Relaxed structures: Bi(0001) on TiO2-ended SrTiO3(001) (cubic perovskite structure)

The metal film is strained to fit the substrate, and the learned potential PET-MAD placed it. DFT then relaxed the substrate's upper half and the film's two nearest planes, with the rest of the film rigid.

The substrate's slab alone (63 O, 21 Sr and 21 Ti atoms), relaxed in r2SCAN+rVV10:
105
Lattice="3.8971 7.7941 0 -11.6912 3.8971 0 0 0 33.8806" pbc="T T F"
O -5.846 1.948 5.5
O -1.949 1.948 5.5
O -9.743 5.846 5.5
O -5.846 5.846 5.5
O -1.949 5.846 5.5
O 1.948 5.846 5.5
O -5.846 9.743 5.5
Sr 0.001 0.001 5.688
Sr -7.793 3.898 5.688
Sr -3.896 3.898 5.688
Sr 0.001 3.898 5.688
Sr -7.793 7.795 5.688
Sr -3.896 7.795 5.688
Sr 0.001 7.795 5.688
Ti -5.844 1.949 7.401
O -3.897 1.949 7.446
Ti -1.947 1.949 7.401
O 0 1.949 7.446
O -9.741 3.897 7.447
O -5.844 3.897 7.447
O -1.947 3.897 7.447
O 1.95 3.897 7.447
Ti -9.741 5.846 7.401
O -7.794 5.846 7.446
Ti -5.844 5.846 7.401
O -3.897 5.846 7.446
Ti -1.947 5.846 7.401
O 0 5.846 7.446
Ti 1.95 5.846 7.401
O -5.844 7.794 7.447
O -1.947 7.794 7.447
O 1.95 7.794 7.447
O -7.794 9.743 7.446
Ti -5.844 9.743 7.401
O -3.897 9.743 7.446
Sr 0 0 9.417
O -5.846 1.948 9.417
O -1.949 1.948 9.417
Sr -7.794 3.897 9.417
Sr -3.897 3.897 9.417
Sr 0 3.897 9.417
O -9.743 5.846 9.417
O -5.846 5.846 9.417
O -1.949 5.846 9.417
O 1.949 5.846 9.417
Sr -7.794 7.794 9.417
Sr -3.897 7.794 9.417
Sr 0 7.794 9.417
O -5.846 9.743 9.417
Ti -1.934 1.936 11.334
Ti -9.728 5.833 11.334
Ti -5.831 5.833 11.334
Ti -1.934 5.833 11.334
Ti 1.964 5.833 11.334
Ti -5.831 9.73 11.334
Ti -1.933 9.731 11.334
O -3.904 1.956 11.353
O -0.007 1.956 11.353
O -9.752 3.902 11.353
O -5.855 3.902 11.353
O -1.958 3.902 11.353
O 1.939 3.902 11.353
O -7.801 5.853 11.353
O -3.904 5.853 11.353
O -0.007 5.853 11.353
O -5.855 7.8 11.353
O -1.958 7.8 11.353
O 1.939 7.8 11.353
O -7.801 9.75 11.353
O -3.904 9.75 11.353
O -5.858 1.96 13.315
O -1.961 1.96 13.315
O -9.755 5.857 13.315
O -5.858 5.857 13.315
O -1.961 5.857 13.315
O 1.936 5.857 13.315
O -5.858 9.754 13.315
Sr -7.776 3.88 13.422
Sr -3.879 3.88 13.422
Sr 0.018 3.88 13.422
Sr -7.776 7.777 13.422
Sr -3.879 7.777 13.422
Sr 0.018 7.777 13.422
Sr -7.776 11.674 13.422
Ti -1.899 1.9 15.153
O -3.939 1.986 15.243
O -0.042 1.986 15.243
O -9.78 3.938 15.243
O -5.883 3.938 15.243
O -1.986 3.938 15.243
O 1.911 3.938 15.243
Ti -9.694 5.797 15.153
Ti -5.797 5.797 15.153
Ti -1.899 5.797 15.153
Ti 1.998 5.797 15.153
O -7.836 5.883 15.243
O -3.939 5.883 15.243
O -0.042 5.883 15.243
O -5.883 7.835 15.243
O -1.986 7.835 15.243
O 1.911 7.835 15.243
Ti -5.797 9.694 15.153
Ti -1.899 9.694 15.153
O -7.836 9.78 15.243
O -3.939 9.78 15.243

The strained film alone (36 Bi atoms), relaxed in r2SCAN+rVV10:
36
Lattice="3.8971 7.7941 0 -11.6912 3.8971 0 0 0 33.8806" pbc="T T F"
Bi -3.967 2.024 17.462
Bi 0.58 2.024 17.462
Bi -6.565 5.921 17.462
Bi -2.018 5.921 17.462
Bi 2.528 5.921 17.462
Bi -4.616 9.818 17.462
Bi -6.295 3.33 19.073
Bi -1.748 3.33 19.073
Bi -8.893 7.227 19.073
Bi -4.346 7.227 19.073
Bi 0.2 7.227 19.073
Bi -6.944 11.124 19.073
Bi -1.343 0.705 21.57
Bi -8.487 4.602 21.57
Bi -3.941 4.602 21.57
Bi 0.606 4.602 21.57
Bi -6.539 8.499 21.57
Bi -1.992 8.499 21.57
Bi -3.724 2.004 23.183
Bi 0.822 2.004 23.183
Bi -6.322 5.901 23.183
Bi -1.776 5.901 23.183
Bi 2.771 5.901 23.183
Bi -4.374 9.798 23.183
Bi -6.106 3.303 25.581
Bi -1.559 3.303 25.581
Bi -8.704 7.2 25.581
Bi -4.157 7.2 25.581
Bi 0.389 7.2 25.581
Bi -6.755 11.097 25.581
Bi -1.343 0.705 27.194
Bi -8.487 4.602 27.194
Bi -3.941 4.602 27.194
Bi 0.606 4.602 27.194
Bi -6.539 8.499 27.194
Bi -1.992 8.499 27.194
